Relaxed point defects in TbYLi2Te4 (Cm)

Each is one defect in a periodic cell, named by the atoms that it adds and removes. Nearby atoms may have rearranged, and its site needn't be the most stable one. Unless it was free, the lattice is the bulk crystal's, which may come from another functional.

Y in place of one Te atom (Li12Tb6Te23Y7, charge +1), relaxed in r2SCAN+rVV10:
48
Lattice="5.8164 -6.5101 7.3909 5.8164 6.5101 7.3909 -8.4969 -6.5101 7.3211" pbc="T T T"
Li 1.063 0.125 2.821
Te -1.084 -1.749 3.697
Te 2.573 -4.3 5.509
Te 2.671 0.046 5.506
Tb 0.635 -2.1 6.305
Te -8.44 -6.518 7.336
Te -1.325 -4.321 7.298
Te 5.71 -2.195 7.351
Te -1.223 0.037 7.546
Y 3.962 4.339 8.142
Y -3.339 -6.534 8.278
Y 3.724 -4.398 8.402
Y -3.297 -2.188 8.407
Y 3.823 0.076 8.417
Te -5.255 -4.378 9.203
Te 1.826 -2.119 9.17
Te 1.788 2.532 9.283
Li -0.215 -4.061 10
Li 6.966 -2.011 10.132
Li 7.12 2.015 10.12
Li -0.244 -0.049 10.349
Y 1.643 -7.233 10.509
Te -1.49 -6.691 10.745
Te 5.254 -4.138 11.001
Te -2.038 -2.237 11.087
Te 5.173 0.131 11.089
Li 3.364 -2.047 11.739
Li -3.864 -8.829 11.898
Li -4.014 -4.201 11.918
Li 3.368 2.22 11.884
Li 3.893 -5.944 12.392
Te 1.377 -4.569 12.684
Te 8.429 -2.105 12.816
Te 1.261 -0.012 12.858
Te 1.274 -8.803 13.042
Tb -0.723 -6.59 13.709
Tb -0.618 -2.28 13.696
Tb -0.769 -10.876 13.751
Tb 6.544 -4.272 13.759
Tb 6.535 0.029 13.857
Te 4.404 -2.182 14.56
Te -2.651 -4.383 14.67
Y 2.447 -4.407 15.651
Te 0.5 -6.542 16.543
Te 0.529 -2.207 16.565
Li 5.073 -2.732 17.173
Te 3.632 -4.502 18.455
Li 1.891 -6.574 19.307

Y in place of one Te atom (Li12Tb6Te23Y7, charge +3, atomic moments summing to 1 μB), loosely relaxed in r2SCAN+rVV10:
48
Lattice="5.8164 -6.5101 7.3909 5.8164 6.5101 7.3909 -8.4969 -6.5101 7.3211" pbc="T T T"
Li 1.066 -0.083 2.845
Te -0.703 -2.266 3.643
Te 2.506 -4.408 5.467
Te 2.575 -0.047 5.499
Tb 0.592 -2.205 6.364
Te -1.468 -4.361 7.256
Te 5.72 -2.185 7.281
Te 5.687 2.101 7.322
Y 3.825 -4.372 8.176
Y -3.428 -6.518 8.285
Y -3.485 -2.191 8.298
Y 3.701 -0.075 8.374
Y 3.735 4.264 8.38
Te -5.376 -4.396 9.208
Te 1.762 2.094 9.208
Te 1.761 -6.52 9.256
Te 1.747 -2.324 9.262
Li -0.129 -8.977 10.18
Y -0.499 -4.585 10.208
Li 6.9 -2.163 10.223
Li -0.329 0.055 10.215
Li 6.901 2.127 10.172
Li 2.575 -4.4 10.903
Te 5.123 -4.358 10.997
Te -2.147 -2.208 11.044
Te 5.093 -0.007 11.021
Li 3.236 2.126 11.731
Li -4.141 -8.94 11.921
Li -4.18 -4.229 11.924
Li 3.423 -6.914 12.107
Li 3.414 -1.873 12.136
Te 1.159 -8.677 12.832
Te 8.346 -2.182 12.928
Te 1.198 -0.052 12.873
Te 1.11 -4.366 12.958
Tb -0.712 -10.893 13.727
Tb 6.404 -4.388 13.733
Tb 6.372 -0.051 13.707
Tb -0.783 -6.564 13.806
Tb -0.782 -2.158 13.805
Te 4.407 -6.552 14.765
Te 4.427 -2.189 14.84
Te 11.546 -0.052 14.764
Y 2.402 -4.381 15.787
Te 0.426 -6.542 16.581
Te 0.481 -2.175 16.619
Te 3.712 -4.337 18.454
Li 1.845 -6.455 19.302

Y in place of one Te atom (Li12Tb6Te23Y7, charge +5), loosely relaxed in r2SCAN+rVV10:
48
Lattice="5.8164 -6.5101 7.3909 5.8164 6.5101 7.3909 -8.4969 -6.5101 7.3211" pbc="T T T"
Te 0.062 0.006 0.086
Li 1.005 0.08 2.969
Te -0.672 -2.161 3.676
Li 3.55 -2.112 4.889
Te 2.55 -4.392 5.526
Te 2.551 0.189 5.524
Tb 0.607 -2.109 6.357
Te -1.362 -4.273 7.356
Y -3.402 -6.344 7.974
Y 3.896 -4.265 8.326
Y -3.3 -2.151 8.381
Y 3.863 0.042 8.35
Y 3.863 4.401 8.391
Te 1.934 -6.324 9.221
Te -5.277 -4.299 9.15
Te 1.913 -2.123 9.153
Te 1.93 2.114 9.213
Li 0.918 -8.626 9.832
Li -0.063 -0.201 9.961
Li 0.131 -4.054 10.094
Li 6.809 2.122 10.384
Li 7.044 -2.174 10.468
Y -2.009 -8.545 11.035
Te -2.002 -2.339 11.034
Te 5.148 -4.208 11.061
Te 5.146 -0.097 11.065
Li 3.247 -2.178 11.674
Li 3.468 -6.429 11.776
Li 3.477 2.119 11.751
Li -4.134 -4.051 11.982
Te 0.843 -8.502 12.539
Te 1.259 -0.011 12.711
Te 1.274 -4.303 12.927
Te 8.392 -2.123 12.984
Tb -0.708 -2.147 13.692
Tb -0.68 -10.909 13.765
Tb 6.387 -4.266 13.804
Tb 6.428 0.042 13.784
Te -2.818 -8.559 14.125
Tb -0.613 -6.346 14.1
Te 4.401 -6.505 14.668
Te -2.664 -4.27 14.726
Te 4.601 -2.055 15.337
Y 2.479 -4.401 15.706
Te 0.549 -6.534 16.75
Te 0.955 -1.997 16.9
Te 3.806 -4.879 18.422
Li 1.874 -6.717 19.499

Y in place of one Te atom (Li12Tb6Te23Y7, charge -1), relaxed in r2SCAN+rVV10:
48
Lattice="5.8164 -6.5101 7.3909 5.8164 6.5101 7.3909 -8.4969 -6.5101 7.3211" pbc="T T T"
Li 1.058 0.084 2.813
Te -1.004 -1.843 3.674
Te 2.57 -4.297 5.5
Te 2.673 0.056 5.516
Tb 0.631 -2.086 6.331
Te -1.33 -4.314 7.305
Te 5.712 -2.195 7.39
Te -1.237 0.047 7.552
Y 3.924 4.354 8.112
Y -3.296 -6.522 8.275
Y 3.702 -4.413 8.41
Y -3.307 -2.171 8.376
Y 3.824 0.109 8.423
Te -5.25 -4.376 9.184
Te 1.834 -2.106 9.19
Te 1.794 2.504 9.31
Li -0.217 -4.101 9.957
Li 6.942 -1.994 10.152
Li 6.979 2.147 10.203
Y 1.629 -7.224 10.341
Li -0.22 -0.067 10.373
Te -1.53 -6.705 10.781
Te 5.266 -4.185 11.012
Te -2.003 -2.253 11.074
Te 5.167 0.113 11.123
Li 3.365 -2.076 11.731
Li -3.831 -8.854 11.926
Li -3.991 -4.186 11.903
Li 3.366 2.198 11.912
Li 3.881 -6.015 12.37
Te 1.377 -4.561 12.657
Te 8.439 -2.117 12.748
Te 1.266 -0.002 12.875
Te 1.281 -8.764 12.971
Tb -0.7 -6.568 13.729
Tb -0.629 -2.26 13.723
Tb -0.758 -10.852 13.753
Tb 6.54 -4.245 13.785
Tb 6.594 0.004 13.966
Te 4.377 -2.2 14.551
Te -2.654 -4.365 14.679
Te -2.64 0.008 14.692
Y 2.413 -4.375 15.627
Te 0.497 -6.521 16.562
Te 0.54 -2.175 16.582
Li 5.055 -2.739 17.15
Te 3.649 -4.514 18.451
Li 1.927 -6.6 19.302

Y in place of one Te atom (Li12Tb6Te23Y7, charge -3), loosely relaxed in r2SCAN+rVV10:
48
Lattice="5.8164 -6.5101 7.3909 5.8164 6.5101 7.3909 -8.4969 -6.5101 7.3211" pbc="T T T"
Li 0.878 0.002 2.255
Te -0.688 -2.104 3.749
Te 2.629 -4.257 5.552
Te 2.573 0.004 5.681
Tb 0.651 -2.24 6.511
Te -1.303 -4.369 7.431
Te 5.784 -2.171 7.495
Te 5.784 2.168 7.494
Y -3.384 -2.458 8.321
Y -3.271 -6.51 8.384
Y 3.868 -4.433 8.379
Y 3.882 4.444 8.372
Y 3.879 0.001 8.457
Te -5.426 -4.448 9.343
Te 1.874 -2.233 9.344
Te 1.883 2.241 9.337
Te 1.848 -6.511 9.434
Li -0.071 -8.564 10.272
Li -0.07 -4.444 10.283
Li 6.83 -2.24 10.3
Li 0.505 0.025 10.309
Li 6.83 2.241 10.294
Te -2.002 -6.509 11.148
Te 5.129 -4.41 11.136
Te -2.088 -2.253 11.15
Te 5.181 0.002 11.199
Li 3.385 -2.209 11.9
Li 3.384 2.207 11.899
Li -3.937 -8.503 11.965
Li 3.316 -6.51 12.023
Li -3.94 -4.516 11.962
Te 1.202 -8.726 12.984
Te 1.203 -4.284 12.996
Te 8.441 -2.241 12.951
Te 1.237 0.003 13
Tb -0.815 -10.893 13.912
Tb 6.473 -4.27 13.901
Tb -0.818 -2.12 13.902
Tb -0.742 -6.51 13.95
Tb 6.552 0.006 13.952
Te 4.386 -6.505 14.836
Te 4.519 -2.144 14.814
Y 2.426 -4.05 15.726
Te 0.704 -6.513 16.745
Te 0.386 -2.058 16.726
Li 3.467 -6.515 17.266
Te 3.751 -4.263 18.537
Y 2.004 -6.508 20.083

Y in place of one Te atom (Li12Tb6Te23Y7, charge +2, atomic moments summing to 1.5 μB), relaxed in r2SCAN+rVV10:
48
Lattice="5.8164 -6.5101 7.3909 5.8164 6.5101 7.3909 -8.4969 -6.5101 7.3211" pbc="T T T"
Li 1.069 -0.079 2.845
Te -0.691 -2.265 3.634
Te 2.498 -4.409 5.471
Te 2.574 -0.052 5.502
Tb 0.583 -2.212 6.374
Te -1.484 -4.356 7.206
Te 5.72 -2.194 7.278
Te 5.679 2.094 7.313
Y 3.822 -4.383 8.176
Y -3.42 -6.507 8.275
Y -3.441 -2.224 8.314
Y 3.712 -0.073 8.388
Y 3.733 4.279 8.371
Te -5.381 -4.395 9.207
Te 1.764 2.1 9.213
Te 1.774 -6.524 9.269
Te 1.751 -2.315 9.265
Li -0.129 -8.976 10.195
Y -0.506 -4.522 10.161
Li 6.907 -2.162 10.219
Li -0.352 0.06 10.227
Li 6.908 2.124 10.158
Li 2.567 -4.409 10.903
Te 5.119 -4.354 11
Te 5.12 -0.011 11.026
Te -2.177 -2.174 11.059
Li 3.257 2.122 11.715
Li -4.155 -8.946 11.913
Li -4.19 -4.218 11.916
Li 3.408 -6.943 12.111
Li 3.432 -1.87 12.131
Te 1.153 -8.69 12.837
Te 1.205 -0.058 12.85
Te 1.099 -4.391 12.949
Te 8.334 -2.182 12.927
Tb -0.709 -10.908 13.729
Tb 6.403 -4.389 13.737
Tb -0.764 -6.578 13.85
Tb -0.783 -2.181 13.765
Tb 6.361 -0.029 13.766
Te 4.406 -6.553 14.77
Te 4.425 -2.194 14.838
Te 11.556 -0.051 14.775
Y 2.383 -4.373 15.769
Te 0.442 -6.548 16.599
Te 0.481 -2.157 16.616
Te 3.702 -4.331 18.454
Li 1.847 -6.447 19.315

Y in place of one Te atom (Li12Tb6Te23Y7, charge +4, atomic moments summing to 0.4 μB), relaxed in r2SCAN+rVV10:
48
Lattice="5.8164 -6.5101 7.3909 5.8164 6.5101 7.3909 -8.4969 -6.5101 7.3211" pbc="T T T"
Li 1.07 -0.097 2.834
Te -0.713 -2.296 3.641
Te 2.504 -4.405 5.467
Te 2.586 -0.048 5.503
Tb 0.596 -2.184 6.315
Te -1.482 -4.383 7.298
Te 5.704 -2.195 7.288
Te 5.691 2.106 7.319
Y -3.486 -6.568 8.242
Y 3.822 -4.384 8.179
Y -3.488 -2.193 8.287
Y 3.723 -0.039 8.377
Y 3.72 4.272 8.377
Te -5.358 -4.408 9.204
Te 1.757 2.102 9.207
Te 1.754 -6.502 9.271
Te 1.775 -2.299 9.252
Y -0.368 -4.375 10.127
Li -0.141 -8.976 10.167
Li 6.9 -2.166 10.231
Li -0.323 0.065 10.193
Li 6.907 2.116 10.177
Li 2.634 -4.416 10.943
Te 5.163 -4.368 10.981
Te -2.165 -2.2 11.043
Te 5.095 -0.003 11.028
Li 3.201 2.115 11.731
Li -4.131 -8.956 11.926
Li -4.183 -4.229 11.943
Li 3.439 -6.937 12.113
Li 3.414 -1.858 12.134
Te 1.139 -8.665 12.83
Te 1.183 -0.061 12.849
Te 1.052 -4.408 12.932
Te 8.351 -2.187 12.929
Tb -0.732 -10.891 13.733
Tb 6.399 -4.393 13.729
Tb 6.379 -0.058 13.706
Tb -0.812 -2.161 13.807
Tb -0.79 -6.599 13.915
Te 4.406 -6.558 14.765
Te 4.415 -2.189 14.823
Te 11.537 -0.056 14.764
Y 2.438 -4.373 15.798
Te 0.433 -6.537 16.614
Te 0.466 -2.201 16.607
Te 3.706 -4.358 18.456
Li 1.824 -6.451 19.328

Y in place of one Te atom (Li12Tb6Te23Y7, charge -2, atomic moments summing to 0.7 μB), relaxed in r2SCAN+rVV10:
48
Lattice="5.8164 -6.5101 7.3909 5.8164 6.5101 7.3909 -8.4969 -6.5101 7.3211" pbc="T T T"
Li 0.905 0.002 2.403
Te -0.674 -2.117 3.765
Te 2.644 -4.314 5.573
Te 2.57 0.001 5.664
Tb 0.649 -2.231 6.504
Te -1.322 -4.352 7.437
Te 5.797 -2.156 7.488
Te 5.798 2.155 7.489
Y -3.437 -2.447 8.32
Y -3.281 -6.51 8.382
Y 3.911 -4.428 8.394
Y 3.85 0.002 8.449
Y 3.91 4.43 8.396
Te -5.434 -4.464 9.338
Te 1.887 -2.229 9.316
Te 1.888 2.235 9.316
Te 1.836 -6.507 9.356
Li -0.087 -8.588 10.284
Li -0.084 -4.42 10.288
Li 6.858 -2.216 10.292
Li 0.501 0.011 10.309
Li 6.858 2.218 10.291
Te -1.988 -6.507 11.142
Te -2.063 -2.248 11.134
Te 5.144 -4.392 11.153
Te 5.168 0.001 11.172
Li 3.367 -2.21 11.913
Li 3.367 2.209 11.915
Li -3.924 -8.512 11.964
Li 3.278 -6.509 12.008
Li -3.925 -4.504 11.96
Te 1.189 -8.743 12.972
Te 1.188 -4.266 12.974
Te 8.46 -2.191 12.966
Te 1.278 0.002 12.994
Tb -0.82 -10.948 13.915
Tb -0.707 -6.508 13.911
Tb 6.466 -4.28 13.894
Tb -0.827 -2.065 13.918
Tb 6.462 0.003 13.92
Te 4.38 -6.508 14.831
Te 4.497 -2.158 14.831
Y 2.376 -4.061 15.714
Te 0.685 -6.513 16.719
Te 0.379 -2.042 16.73
Li 3.443 -6.51 17.266
Te 3.758 -4.258 18.522
Y 2.108 -6.507 20.168

Y in place of one Li atom (Li11Tb6Te24Y7, charge +1, atomic moments summing to 0.5 μB), relaxed in r2SCAN+rVV10:
48
Lattice="5.8164 -6.5101 7.3909 5.8164 6.5101 7.3909 -8.4969 -6.5101 7.3211" pbc="T T T"
Li 1.044 -0.042 2.781
Te -0.655 -2.186 3.684
Te 2.639 -4.336 5.538
Te 2.601 -0.01 5.519
Tb 0.642 -2.192 6.402
Te -1.359 -4.345 7.363
Te -1.343 -0.008 7.362
Te 5.835 2.166 7.436
Y -3.353 -6.548 8.273
Y -3.354 -2.175 8.31
Y 3.816 -4.341 8.397
Y 3.815 -0.021 8.388
Y 3.821 4.362 8.423
Te 1.844 -6.518 9.237
Te -5.321 -4.37 9.175
Te 1.851 -2.177 9.25
Te 1.882 2.164 9.222
Li -0.113 0.097 10.149
Li -0.118 -8.778 10.157
Li -0.126 -4.344 10.179
Li 6.862 -2.141 10.175
Li 7.008 2.164 10.377
Te -1.992 -6.525 11.012
Te -1.968 -2.135 11
Te 5.173 -4.341 11.061
Te 5.156 0.002 11.069
Li -3.805 -8.764 11.864
Li 3.37 -6.497 11.892
Y -3.889 -4.32 11.901
Li 3.364 -2.183 11.893
Li 3.363 2.169 11.888
Te 1.287 -8.68 12.851
Te 1.284 -4.339 12.864
Te 8.422 -2.15 12.922
Te 1.277 0.015 12.853
Tb -0.692 -10.848 13.69
Tb -0.663 -2.162 13.743
Tb -0.632 -6.533 13.755
Tb 6.424 -4.348 13.793
Tb 6.443 0.039 13.776
Te -2.686 -8.682 14.693
Te 4.476 -2.172 14.758
Te 11.617 -0.002 14.761
Y 2.462 -4.354 15.718
Te 0.512 -6.529 16.605
Te 0.521 -2.179 16.597
Te 3.824 -4.339 18.398
Li 2.017 -6.43 19.251

Li in place of one Tb atom (Li25Tb11Te48Y12, charge -2), relaxed in r2SCAN+rVV10:
96
Lattice="12.973 0 7.4259 2.6805 0 -14.712 1.3403 13.0203 -7.356" pbc="T T T"
Li 8.607 10.944 -17.441
Te 6.616 8.681 -16.52
Te 6.651 13.014 -16.541
Tb 4.662 6.519 -15.686
Tb 4.682 10.93 -15.696
Te 9.816 6.512 -14.662
Te 9.825 10.858 -14.626
Y 7.809 4.344 -13.67
Y 7.808 8.687 -13.68
Y 14.979 10.843 -13.64
Te 5.861 2.172 -12.841
Te 5.861 6.511 -12.837
Te 13.032 8.667 -12.803
Te 5.857 10.841 -12.827
Te 13.025 13.006 -12.789
Li 3.785 8.694 -11.852
Li 3.756 0.065 -11.75
Li 3.755 4.282 -11.753
Li 10.94 6.489 -11.815
Li 10.926 10.823 -11.8
Te 9.158 0.016 -10.985
Te 2.012 2.173 -10.968
Te 9.158 4.325 -10.986
Te 16.31 6.503 -10.956
Te 9.126 8.646 -10.977
Te 16.312 10.829 -10.964
Te 9.146 13.002 -11.005
Li 7.355 10.846 -10.168
Li 7.267 2.167 -10.1
Li 14.514 4.335 -10.128
Li 7.272 6.42 -10.085
Li 14.532 8.673 -10.13
Te 5.309 4.35 -9.187
Te 5.275 8.681 -9.164
Te 12.462 2.172 -9.093
Te 12.442 6.51 -9.135
Te 12.43 10.842 -9.149
Li 3.5 2.175 -8.367
Tb 10.489 0.012 -8.285
Tb 10.49 4.332 -8.286
Tb 3.34 6.435 -8.34
Tb 10.479 8.676 -8.294
Tb 3.324 10.846 -8.33
Te 15.633 0.001 -7.271
Te 8.488 2.173 -7.286
Te 15.629 4.345 -7.272
Te 8.486 6.507 -7.267
Te 15.637 8.688 -7.28
Te 8.473 10.853 -7.307
Te 15.633 13.015 -7.283
Y 6.404 0.044 -6.354
Y 6.404 4.301 -6.356
Y 13.637 6.523 -6.283
Y 6.467 8.677 -6.324
Y 13.659 10.895 -6.311
Y 13.673 2.172 -6.174
Te 4.496 2.172 -5.473
Te 4.517 6.523 -5.471
Te 4.521 10.854 -5.48
Te 11.684 4.359 -5.433
Te 11.689 8.7 -5.447
Li 2.441 0.049 -4.584
Li 2.444 4.299 -4.588
Li 9.586 2.171 -4.451
Li 2.445 8.671 -4.497
Li 9.601 10.875 -4.46
Li 9.583 6.541 -4.442
Te 7.805 4.359 -3.649
Te 14.969 6.535 -3.608
Te 7.787 8.72 -3.622
Te 14.967 10.861 -3.599
Li 6 2.171 -2.899
Li 13.271 0.047 -2.755
Li 13.269 4.298 -2.76
Li 6.017 6.518 -2.812
Li 13.19 8.691 -2.773
Te 3.939 0.003 -1.808
Te 11.088 2.171 -1.802
Te 3.938 4.345 -1.808
Te 11.09 6.523 -1.791
Te 11.101 10.855 -1.78
Tb 9.141 0.002 -0.962
Tb 1.979 2.174 -0.982
Tb 9.143 4.342 -0.961
Tb 9.139 8.689 -0.937
Te 7.126 2.173 0.035
Te 14.291 4.348 0.071
Te 14.297 8.678 0.076
Y 5.128 0.001 1.042
Y 12.357 2.172 1.02
Y 12.32 6.47 1.046
Te 10.343 0.024 1.892
Te 10.343 4.319 1.895
Li 8.277 2.17 2.912
Te 13.612 2.173 3.76
Li 11.835 0.011 4.584

Li in place of one Y atom (Li25Tb12Te48Y11, charge -2), relaxed in r2SCAN+rVV10:
96
Lattice="12.973 0 7.4259 2.6805 0 -14.712 1.3403 13.0203 -7.356" pbc="T T T"
Te 3.368 10.859 -18.405
Li 8.735 10.876 -17.538
Te 6.653 8.698 -16.549
Tb 4.696 6.523 -15.717
Tb 4.674 10.893 -15.689
Te 2.696 4.344 -14.72
Te 2.689 8.687 -14.713
Te 9.853 10.852 -14.685
Te 2.693 13.009 -14.708
Y 7.843 4.33 -13.711
Y 7.852 8.675 -13.706
Y 15.009 10.847 -13.669
Te 5.881 2.169 -12.897
Te 5.896 6.508 -12.859
Te 13.064 8.681 -12.831
Te 5.908 10.839 -12.845
Li 3.822 0.011 -11.87
Li 3.821 4.331 -11.871
Li 11.064 6.422 -11.916
Li 3.805 8.673 -11.869
Li 10.979 10.846 -11.831
Te 2.041 2.171 -11.05
Te 9.178 4.325 -11.017
Te 2.026 6.502 -11.049
Te 9.207 8.644 -11.029
Te 2.021 10.828 -11.041
Te 9.186 13 -10.999
Li 7.379 2.17 -10.2
Li 14.578 4.283 -10.248
Li 7.395 6.487 -10.184
Li 7.411 10.822 -10.2
Li 14.55 8.693 -10.147
Te 5.314 0.023 -9.172
Te 12.48 2.172 -9.15
Te 5.313 4.317 -9.177
Te 12.479 6.51 -9.154
Te 5.311 8.668 -9.193
Te 12.482 10.839 -9.168
Te 5.315 13.005 -9.203
Tb 3.354 10.841 -8.36
Tb 10.525 0.002 -8.327
Tb 3.289 2.17 -8.305
Tb 10.525 4.342 -8.326
Tb 3.334 6.471 -8.335
Tb 10.522 8.686 -8.322
Te 1.354 4.351 -7.352
Te 1.348 8.678 -7.358
Te 8.497 10.853 -7.366
Te 8.517 2.172 -7.314
Te 8.511 6.511 -7.33
Y 6.508 0.001 -6.325
Y 13.675 2.172 -6.303
Y 6.505 4.341 -6.327
Y 13.67 6.515 -6.313
Y 6.51 8.686 -6.35
Y 13.651 10.922 -6.304
Te 11.722 0.002 -5.472
Te 4.567 2.17 -5.48
Te 11.721 4.342 -5.471
Te 4.566 6.522 -5.491
Te 11.723 8.678 -5.475
Te 4.557 10.854 -5.501
Te 11.687 13.007 -5.451
Li 9.726 10.941 -4.561
Li 2.381 0.047 -4.533
Li 2.381 4.297 -4.532
Li 9.637 6.516 -4.474
Li 2.466 8.69 -4.514
Li 9.652 2.17 -4.387
Te 0.684 6.534 -3.685
Te 7.865 8.719 -3.671
Te 7.845 4.358 -3.644
Li 6.07 2.17 -2.835
Li 6.07 6.539 -2.845
Li 13.209 8.669 -2.791
Li 13.213 0.042 -2.705
Li 13.212 4.298 -2.703
Te 11.16 2.17 -1.81
Te 3.974 4.358 -1.847
Te 11.143 6.522 -1.81
Te 11.137 10.854 -1.801
Tb 1.979 2.171 -1.108
Tb 9.182 8.675 -0.965
Tb 9.248 0.04 -0.93
Tb 9.249 4.3 -0.93
Te 0.012 -0.001 -0.008
Te 7.159 2.171 0.007
Te 7.156 6.505 -0.012
Y 5.164 0.01 1
Li 12.147 2.17 1.086
Y 12.313 6.439 1.053
Te 10.349 4.355 1.906
Li 8.394 2.169 2.816
Te 6.498 0.015 3.694
Te 13.639 2.171 3.679
Li 11.895 0.061 4.465
